Relaxed structures: R-3c Al2O3(0001) on P-3m1 SrMg2N2(0001)

4 cells of Al2O3(0001) on 7 of SrMg2N2(0001), with [2-1-10] along [5-4-10]; the film is strained by +0.4% and +0.4% in the plane and −0.1% along its normal. The learned potential PET-MAD placed the film on the substrate, for up to three pairs of terminations. DFT then relaxed up to 6 Å on each side of the interface, with the rest of the substrate held and the rest of the film rigid, and the same atoms of each slab alone.

The interface (64 Al, 42 Mg, 42 N, 96 O and 21 Sr atoms), relaxed in r2SCAN+rVV10:
265
Lattice="-1.8013 9.36 0 -7.2053 -6.24 0 0 0 48" pbc="T T F"
Mg -7.206 -2.079 6.589
Mg -3.603 -2.079 6.589
Mg -5.405 1.041 6.589
Mg -1.802 1.041 6.589
Mg -7.206 4.161 6.589
Mg -3.603 4.161 6.589
Mg -1.802 7.281 6.589
N -7.206 -4.161 7.173
N -5.404 -1.041 7.173
N -1.802 -1.041 7.173
N -7.206 2.079 7.173
N -3.603 2.079 7.173
N -5.404 5.199 7.173
N -1.802 5.199 7.173
Sr -5.395 -3.114 8.942
Sr -7.196 0.006 8.942
Sr -3.594 0.006 8.942
Sr -8.998 3.126 8.942
Sr -5.395 3.126 8.942
Sr -1.792 3.126 8.942
Sr -3.594 6.246 8.942
N -7.203 -2.08 10.733
N -3.601 -2.08 10.733
N -5.402 1.04 10.733
N -1.799 1.04 10.733
N -7.203 4.16 10.733
N -3.601 4.16 10.733
N -1.799 7.28 10.733
Mg -7.205 -4.16 11.283
Mg -5.404 -1.04 11.283
Mg -1.801 -1.04 11.283
Mg -7.205 2.08 11.283
Mg -3.603 2.08 11.283
Mg -5.404 5.2 11.283
Mg -1.801 5.2 11.283
Mg -7.205 -2.08 12.937
Mg -3.603 -2.08 12.937
Mg -5.404 1.04 12.937
Mg -1.801 1.04 12.937
Mg -7.205 4.16 12.937
Mg -3.603 4.16 12.937
Mg -1.801 7.28 12.937
N -7.205 -4.16 13.498
N -5.404 -1.04 13.498
N -1.801 -1.04 13.498
N -7.205 2.08 13.498
N -3.603 2.08 13.498
N -5.404 5.2 13.498
N -1.801 5.2 13.498
Sr -5.404 -3.12 15.277
Sr -7.205 0 15.277
Sr -3.603 0 15.277
Sr 0 0 15.277
Sr -5.404 3.12 15.277
Sr -1.801 3.12 15.277
Sr -3.603 6.24 15.277
N -7.205 -2.08 17.056
N -3.603 -2.08 17.056
N -5.404 1.04 17.056
N -1.801 1.04 17.056
N -7.205 4.16 17.056
N -3.603 4.16 17.056
N -1.801 7.28 17.056
Mg -7.205 -4.16 17.617
Mg -5.404 -1.04 17.617
Mg -1.801 -1.04 17.617
Mg -7.205 2.08 17.617
Mg -3.603 2.08 17.617
Mg -5.404 5.2 17.617
Mg -1.801 5.2 17.617
Mg -7.205 -2.08 19.299
Mg -3.617 -2.072 19.257
Mg -1.787 1.048 19.257
Mg -5.413 1.12 19.295
Mg -7.131 4.127 19.295
Mg -3.668 4.112 19.295
Mg -1.802 7.264 19.257
N -7.186 -4.174 19.83
N -5.402 -1.017 19.83
N -1.801 -1.04 19.833
N -7.231 2.074 19.831
N -3.585 2.061 19.831
N -5.397 5.225 19.831
N -1.823 5.19 19.83
Sr -3.642 0.014 21.49
Sr -8.974 3.146 21.49
Sr -3.596 6.198 21.49
Sr -5.369 -3.197 21.584
Sr -7.157 0.067 21.585
Sr -1.885 3.127 21.585
Sr -5.404 3.119 22.551
N -7.205 -2.081 23.089
N -3.514 -2.09 23.21
N -1.854 0.967 23.21
N -1.838 7.36 23.21
Mg -1.801 -1.041 23.63
N -5.444 0.731 23.719
N -7.451 4.346 23.718
N -3.317 4.278 23.719
Mg -7.534 -3.984 23.904
Mg -5.393 -1.415 23.904
Mg -1.484 5.395 23.904
Mg -3.461 1.027 24.515
Mg -8.186 2.481 24.514
Mg -4.564 5.847 24.514
Al -5.374 -4.345 25.408
Al -6.162 0.635 25.409
Al -2.875 3.703 25.408
O -6.937 -3.62 26.04
O -6.008 -1.081 26.04
O -1.466 4.694 26.041
O -4.15 -3.18 26.106
O -7.783 1.112 26.106
O -2.478 2.061 26.106
O -3.341 -0.429 26.157
O -0.5 -0.016 26.157
O -3.365 6.677 26.157
O -4.986 1.592 26.288
O -6.934 3.517 26.287
O -4.293 4.242 26.288
Al -1.801 -1.042 26.77
Al -4.547 -1.586 26.948
Al -0.899 1.607 26.948
Al -1.76 6.211 26.948
Al -7.205 -2.083 27.14
Al -5.404 3.117 27.105
Al -3.652 1.072 27.382
Al -8.051 2.623 27.382
Al -4.509 5.657 27.382
O -3.011 -2.002 28.207
O -2.028 0.485 28.207
O -2.167 7.749 28.207
O -6.747 -5.161 28.328
O -5.603 -2.517 28.259
O -7.631 -0.478 28.259
O -4.768 -0.146 28.328
O -1.178 2.986 28.259
O -2.896 5.299 28.328
O -6.536 2.161 28.378
O -4.011 2.615 28.378
O -5.666 4.575 28.378
Al -5.41 -4.16 29.128
Al -6.304 0.511 29.128
Al -2.696 3.641 29.128
Al -1.802 -1.043 29.299
Al -4.548 -1.555 29.613
Al -0.872 1.592 29.613
Al -1.786 6.195 29.613
Al -5.404 3.117 29.671
O -6.782 -3.685 30.477
O -4.301 -3.209 30.476
O -6.03 -0.915 30.477
O -3.18 -0.565 30.477
O -0.698 -0.089 30.476
O -7.683 0.995 30.477
O -5.202 1.471 30.476
O -2.427 2.204 30.477
O -6.93 3.765 30.477
O -4.08 4.115 30.477
O -1.599 4.591 30.476
O -3.328 6.885 30.477
Al -7.205 -2.083 31.312
Al -3.603 1.037 31.312
Al -8.106 2.597 31.312
Al -4.503 5.717 31.312
Al -5.404 -4.163 31.798
Al -1.801 -1.043 31.798
Al -6.304 0.517 31.798
Al -2.702 3.637 31.798
O -6.58 -5.331 32.633
O -5.826 -2.56 32.633
O -2.977 -2.211 32.633
O -7.48 -0.651 32.633
O -4.705 0.083 32.633
O -2.224 0.56 32.633
O -6.727 2.12 32.633
O -3.878 2.469 32.633
O -1.103 3.203 32.633
O -5.606 4.763 32.633
O -3.124 5.24 32.633
O -2.003 7.883 32.633
Al -4.503 -1.563 33.468
Al -0.9 1.557 33.468
Al -5.403 3.117 33.468
Al -1.801 6.237 33.468
Al -7.205 -2.083 33.955
Al -3.602 1.037 33.955
Al -8.106 2.597 33.955
Al -4.503 5.717 33.955
O -7.003 -3.729 34.789
O -4.228 -2.995 34.79
O -5.882 -1.085 34.791
O -3.4 -0.609 34.789
O -0.626 0.125 34.79
O -7.904 0.951 34.789
O -5.129 1.685 34.79
O -2.279 2.035 34.791
O -6.782 3.595 34.791
O -4.301 4.071 34.789
O -1.526 4.805 34.79
O -3.18 6.715 34.791
Al -5.404 -4.163 35.625
Al -1.801 -1.043 35.625
Al -6.305 0.517 35.625
Al -2.702 3.637 35.625
Al -4.503 -1.563 36.112
Al -0.901 1.557 36.112
Al -5.404 3.117 36.112
Al -1.801 6.237 36.112
O -6.507 -5.117 36.946
O -5.679 -2.731 36.946
O -2.904 -1.997 36.946
O -7.407 -0.437 36.946
O -4.926 0.04 36.947
O -2.076 0.389 36.946
O -6.58 1.949 36.946
O -3.804 2.683 36.946
O -1.323 3.16 36.947
O -5.826 4.72 36.947
O -2.977 5.069 36.946
O -2.224 7.84 36.947
Al -7.205 -2.083 37.788
Al -3.602 1.037 37.788
Al -8.105 2.597 37.788
Al -4.503 5.717 37.788
Al -5.404 -4.163 38.247
Al -1.801 -1.043 38.247
Al -6.304 0.517 38.247
Al -2.702 3.637 38.247
O -6.923 -3.538 39.121
O -4.104 -3.16 39.121
O -6.086 -1.111 39.12
O -3.32 -0.418 39.121
O -0.501 -0.04 39.121
O -7.824 1.142 39.121
O -5.004 1.52 39.121
O -2.483 2.009 39.12
O -6.987 3.569 39.12
O -4.221 4.262 39.121
O -1.402 4.64 39.121
O -3.384 6.689 39.12
Al -4.504 -1.563 40.12
Al -0.901 1.557 40.12
Al -5.404 3.117 40.12
Al -1.802 6.237 40.12
Al -7.206 -2.083 40.386
Al -3.603 1.037 40.386
Al -8.107 2.597 40.386
Al -4.504 5.717 40.386
O -6.702 -5.233 41.261
O -5.682 -2.504 41.262
O -3.099 -2.113 41.261
O -7.602 -0.553 41.261
O -4.73 -0.072 41.262
O -2.079 0.616 41.262
O -6.583 2.176 41.262
O -4 2.567 41.261
O -1.127 3.048 41.262
O -5.631 4.608 41.262
O -2.98 5.296 41.262
O -2.028 7.728 41.262
Al -5.405 -4.163 41.447
Al -1.802 -1.043 41.447
Al -6.306 0.517 41.447
Al -2.703 3.637 41.447

The strained slab of R-3c Al2O3(0001) alone (64 Al and 96 O atoms), relaxed in r2SCAN+rVV10:
160
Lattice="-1.8013 9.36 0 -7.2053 -6.24 0 0 0 28.8" pbc="T T F"
Al -5.404 -4.165 6.702
Al -1.801 -1.045 6.702
Al -6.304 0.515 6.702
Al -2.702 3.635 6.702
O -6.981 -3.576 6.846
O -4.106 -3.093 6.845
O -6.025 -1.145 6.846
O -3.378 -0.456 6.846
O -0.503 0.027 6.845
O -7.882 1.104 6.846
O -5.006 1.587 6.846
O -2.422 1.975 6.846
O -6.926 3.535 6.845
O -4.279 4.224 6.846
O -1.404 4.707 6.846
O -3.323 6.655 6.846
Al -4.503 -1.565 7.718
Al -0.9 1.555 7.718
Al -5.404 3.115 7.718
Al -1.801 6.235 7.718
Al -7.205 -2.085 7.984
Al -3.602 1.036 7.984
Al -8.106 2.595 7.984
Al -4.503 5.715 7.984
O -6.704 -5.167 8.989
O -5.622 -2.537 8.989
O -3.102 -2.047 8.989
O -7.605 -0.487 8.989
O -4.786 -0.11 8.989
O -2.019 0.583 8.989
O -6.522 2.143 8.989
O -4.003 2.633 8.989
O -1.183 3.01 8.989
O -5.686 4.569 8.989
O -2.92 5.263 8.988
O -2.083 7.69 8.989
Al -5.403 -4.165 9.866
Al -1.801 -1.045 9.866
Al -6.304 0.515 9.866
Al -2.701 3.635 9.866
Al -4.503 -1.565 10.319
Al -0.9 1.555 10.319
Al -5.403 3.115 10.32
Al -1.801 6.235 10.319
O -6.782 -3.687 11.166
O -4.3 -3.211 11.165
O -6.029 -0.918 11.166
O -3.179 -0.567 11.166
O -0.698 -0.091 11.165
O -7.682 0.993 11.166
O -5.201 1.469 11.165
O -2.426 2.203 11.166
O -6.93 3.763 11.166
O -4.08 4.113 11.166
O -1.598 4.589 11.165
O -3.327 6.883 11.166
Al -7.205 -2.085 12.001
Al -3.602 1.035 12.001
Al -8.105 2.595 12.001
Al -4.503 5.715 12.001
Al -5.403 -4.165 12.487
Al -1.801 -1.045 12.487
Al -6.304 0.515 12.487
Al -2.701 3.635 12.487
O -6.579 -5.333 13.322
O -5.826 -2.562 13.322
O -2.976 -2.213 13.322
O -7.48 -0.653 13.322
O -4.704 0.081 13.322
O -2.223 0.558 13.322
O -6.726 2.118 13.322
O -3.877 2.467 13.322
O -1.102 3.201 13.322
O -5.605 4.761 13.322
O -3.124 5.238 13.322
O -2.002 7.881 13.322
Al -4.502 -1.565 14.157
Al -0.899 1.555 14.157
Al -5.403 3.115 14.157
Al -1.8 6.235 14.157
Al -7.204 -2.085 14.644
Al -3.602 1.035 14.644
Al -8.105 2.595 14.644
Al -4.502 5.715 14.644
O -7.002 -3.731 15.478
O -4.228 -2.998 15.479
O -5.881 -1.087 15.48
O -3.4 -0.611 15.478
O -0.625 0.122 15.479
O -7.903 0.949 15.478
O -5.128 1.683 15.479
O -2.278 2.033 15.48
O -6.782 3.593 15.48
O -4.3 4.069 15.478
O -1.526 4.803 15.479
O -3.179 6.713 15.48
Al -5.403 -4.165 16.314
Al -1.801 -1.045 16.314
Al -6.304 0.515 16.314
Al -2.701 3.635 16.314
Al -4.503 -1.565 16.801
Al -0.9 1.555 16.801
Al -5.403 3.115 16.801
Al -1.8 6.235 16.801
O -6.506 -5.119 17.635
O -5.678 -2.733 17.635
O -2.903 -1.999 17.635
O -7.406 -0.439 17.635
O -4.925 0.038 17.636
O -2.076 0.387 17.635
O -6.579 1.947 17.635
O -3.804 2.681 17.635
O -1.322 3.158 17.636
O -5.826 4.718 17.636
O -2.976 5.067 17.635
O -2.223 7.838 17.636
Al -7.204 -2.085 18.477
Al -3.601 1.035 18.477
Al -8.105 2.595 18.477
Al -4.502 5.715 18.477
Al -5.403 -4.165 18.936
Al -1.8 -1.045 18.936
Al -6.304 0.515 18.936
Al -2.701 3.635 18.936
O -6.922 -3.54 19.81
O -4.103 -3.162 19.81
O -6.085 -1.113 19.809
O -3.32 -0.42 19.81
O -0.5 -0.042 19.81
O -7.823 1.14 19.81
O -5.004 1.518 19.81
O -2.483 2.007 19.809
O -6.986 3.567 19.809
O -4.22 4.26 19.81
O -1.401 4.638 19.81
O -3.383 6.687 19.809
Al -4.503 -1.565 20.809
Al -0.9 1.555 20.809
Al -5.404 3.115 20.809
Al -1.801 6.235 20.809
Al -7.205 -2.085 21.075
Al -3.603 1.035 21.075
Al -8.106 2.595 21.075
Al -4.503 5.715 21.075
O -6.701 -5.235 21.95
O -5.681 -2.506 21.951
O -3.098 -2.115 21.95
O -7.602 -0.555 21.95
O -4.729 -0.074 21.951
O -2.079 0.614 21.951
O -6.582 2.174 21.951
O -3.999 2.565 21.95
O -1.127 3.046 21.951
O -5.63 4.606 21.951
O -2.979 5.294 21.951
O -2.027 7.726 21.951
Al -5.404 -4.165 22.136
Al -1.802 -1.045 22.136
Al -6.305 0.515 22.136
Al -2.702 3.635 22.136
